Relaxed structures: I4/mmm In(110) on I4/mcm Co2B(110)

4 cells of In(110) on 3 of Co2B(110), with [1-1-1] along [1-10]; the film is strained by +4.6% and −4.2% in the plane and +0.3% along its normal. The learned potential PET-MAD placed the film on the substrate, for up to three pairs of terminations. DFT then relaxed up to 6 Å on each side of the interface, with the rest of the substrate held and the rest of the film rigid, and the same atoms of each slab alone.

The interface (B24Co48In20), relaxed in r2SCAN+rVV10:
92
Lattice="-5.9308 3.6217 0 -0.3521 -7.2435 0 0 0 38.4" pbc="T T F"
Co -0.729 -4.527 7.194
Co -2.588 -0.905 7.194
Co -4.448 2.716 7.194
B -2.765 -4.527 7.76
B -5.73 -2.716 7.76
B -1.659 -2.716 7.76
B -4.624 -0.905 7.76
B -0.553 -0.905 7.76
B -3.518 0.905 7.76
Co -3.694 -2.716 8.327
Co -5.554 0.905 8.327
Co -1.483 0.905 8.327
Co -1.728 -3.917 9.498
Co -5.661 -1.515 9.498
Co -1.589 -1.516 9.498
Co -3.588 -0.295 9.498
Co -3.449 2.106 9.498
Co -5.447 3.326 9.498
Co -3.694 -2.716 10.668
Co -5.554 0.905 10.668
Co -1.483 0.905 10.668
B -2.765 -4.527 11.235
B -5.73 -2.716 11.235
B -1.659 -2.716 11.235
B -4.624 -0.905 11.235
B -0.553 -0.905 11.235
B -3.518 0.905 11.235
Co -0.729 -4.527 11.802
Co -2.588 -0.905 11.802
Co -4.448 2.716 11.802
Co -2.695 -3.326 12.972
Co -4.693 -2.106 12.972
Co -0.622 -2.106 12.972
Co -4.555 0.295 12.972
Co -0.484 0.295 12.972
Co -2.482 1.516 12.972
Co -0.729 -4.527 14.143
Co -2.588 -0.905 14.143
Co -4.448 2.716 14.143
B -2.765 -4.527 14.71
B -5.73 -2.716 14.71
B -1.659 -2.716 14.71
B -4.624 -0.905 14.71
B -0.553 -0.905 14.71
B -3.518 0.905 14.71
Co -3.694 -2.716 15.269
Co -5.554 0.906 15.266
Co -1.482 0.905 15.269
Co -3.799 -5.134 16.448
Co -1.725 -3.915 16.446
Co -5.66 -1.515 16.447
Co -3.586 -0.294 16.445
Co -5.447 3.325 16.447
Co -1.586 -1.515 16.452
Co -1.829 -6.335 17.592
Co -3.692 -2.718 17.592
Co -5.564 0.914 17.59
B -2.758 -4.503 18.194
B -5.744 -2.728 18.197
B -1.685 -2.737 18.207
B -4.625 -0.916 18.18
B -0.545 -0.866 18.207
B -3.506 0.915 18.181
Co -4.796 -4.52 18.717
Co -0.729 -4.529 18.715
Co -2.583 -0.906 18.711
Co -0.626 -2.102 19.843
Co -4.575 0.312 19.816
Co -2.791 -5.72 19.861
Co -4.675 -2.142 19.863
Co -0.833 -6.92 19.962
Co -2.712 -3.334 19.959
In -0.566 -4.417 21.319
In -2.727 -0.807 21.325
In -4.475 2.522 21.321
In -0.915 -6.832 22.927
In -2.851 -3.298 22.896
In -0.146 -2.412 23.718
In -4.714 -1.506 24.319
In -2.997 1.311 24.343
In -1.086 -5.531 26.577
In -4.051 -3.72 26.577
In -2.393 -1.004 26.577
In -5.358 0.807 26.577
In -1.738 -3.272 28.919
In -4.704 -1.462 28.919
In -0.08 -0.556 28.919
In -3.045 1.255 28.919
In -1.085 -5.532 31.262
In -4.05 -3.721 31.262
In -2.391 -1.005 31.262
In -5.357 0.806 31.262

The strained slab of I4/mmm In(110) alone (In20), relaxed in r2SCAN+rVV10:
20
Lattice="-5.9308 3.6217 0 -0.3521 -7.2435 0 0 0 22.4" pbc="T T F"
In -1.19 -5.562 6.522
In -4.13 -3.771 6.52
In -2.488 -1.038 6.522
In -5.438 0.764 6.521
In -1.828 -3.295 8.867
In -4.804 -1.494 8.86
In -0.154 -0.596 8.86
In -3.12 1.215 8.88
In -1.122 -5.516 11.195
In -4.088 -3.705 11.195
In -2.429 -0.989 11.195
In -5.394 0.822 11.195
In -1.774 -3.258 13.537
In -4.74 -1.447 13.537
In -0.116 -0.541 13.537
In -3.081 1.27 13.537
In -1.121 -5.517 15.88
In -4.086 -3.706 15.88
In -2.428 -0.99 15.88
In -5.393 0.821 15.88

The interface (B24Co48In20), relaxed in r2SCAN+rVV10:
92
Lattice="-5.9308 3.6217 0 -0.3521 -7.2435 0 0 0 38.4" pbc="T T F"
Co -1.728 -3.917 7.144
Co -5.661 -1.515 7.144
Co -1.589 -1.516 7.144
Co -3.588 -0.295 7.144
Co -3.449 2.106 7.144
Co -5.447 3.326 7.144
Co -3.694 -2.716 8.315
Co -5.554 0.905 8.315
Co -1.483 0.905 8.315
B -2.765 -4.527 8.882
B -5.73 -2.716 8.882
B -1.659 -2.716 8.882
B -4.624 -0.905 8.882
B -0.553 -0.905 8.882
B -3.518 0.905 8.882
Co -0.729 -4.527 9.448
Co -2.588 -0.905 9.448
Co -4.448 2.716 9.448
Co -2.695 -3.326 10.619
Co -4.693 -2.106 10.619
Co -0.622 -2.106 10.619
Co -4.555 0.295 10.619
Co -0.484 0.295 10.619
Co -2.482 1.516 10.619
Co -0.729 -4.527 11.79
Co -2.588 -0.905 11.79
Co -4.448 2.716 11.79
B -2.765 -4.527 12.356
B -5.73 -2.716 12.356
B -1.659 -2.716 12.356
B -4.624 -0.905 12.356
B -0.553 -0.905 12.356
B -3.518 0.905 12.356
Co -3.694 -2.716 12.923
Co -5.554 0.905 12.923
Co -1.483 0.905 12.923
Co -1.728 -3.917 14.094
Co -5.661 -1.515 14.094
Co -1.589 -1.516 14.094
Co -3.588 -0.295 14.094
Co -3.449 2.106 14.094
Co -5.447 3.326 14.094
Co -1.834 -6.337 15.262
Co -3.693 -2.714 15.257
Co -5.552 0.903 15.262
B -2.761 -4.514 15.828
B -5.731 -2.716 15.831
B -1.659 -2.717 15.837
B -4.623 -0.898 15.841
B -0.553 -0.906 15.832
B -3.529 0.897 15.838
Co -4.801 -4.524 16.398
Co -0.729 -4.525 16.414
Co -2.59 -0.904 16.4
Co -2.831 -5.72 17.545
Co -0.832 -6.947 17.573
Co -2.693 -3.326 17.58
Co -4.693 -2.113 17.561
Co -0.613 -2.104 17.565
Co -4.549 0.291 17.606
Co -4.81 -4.486 18.719
Co -0.767 -4.516 18.744
Co -2.611 -0.901 18.716
B -2.795 -4.558 19.346
B -1.639 -2.667 19.279
B -4.743 -1.007 19.315
B -0.588 -0.931 19.317
B -3.483 1.035 19.303
B -5.725 -2.655 19.35
Co -5.525 0.912 19.836
Co -1.488 0.884 19.794
Co -3.658 -2.716 19.873
In -5.072 -4.322 21.45
In -3.586 -0.425 21.381
In -1.528 -2.888 21.656
In -1.473 -5.918 22.246
In -4.92 -1.852 23.971
In -3.979 1.109 24.005
In -0.818 -0.914 24.264
In -2.33 -3.756 24.356
In -1.787 -5.929 26.529
In -4.753 -4.118 26.529
In -3.094 -1.402 26.529
In -6.059 0.409 26.529
In -2.439 -3.67 28.872
In -5.405 -1.86 28.872
In -0.781 -0.954 28.872
In -3.746 0.857 28.872
In -1.786 -5.93 31.215
In -4.751 -4.119 31.215
In -3.092 -1.403 31.215
In -6.058 0.408 31.215
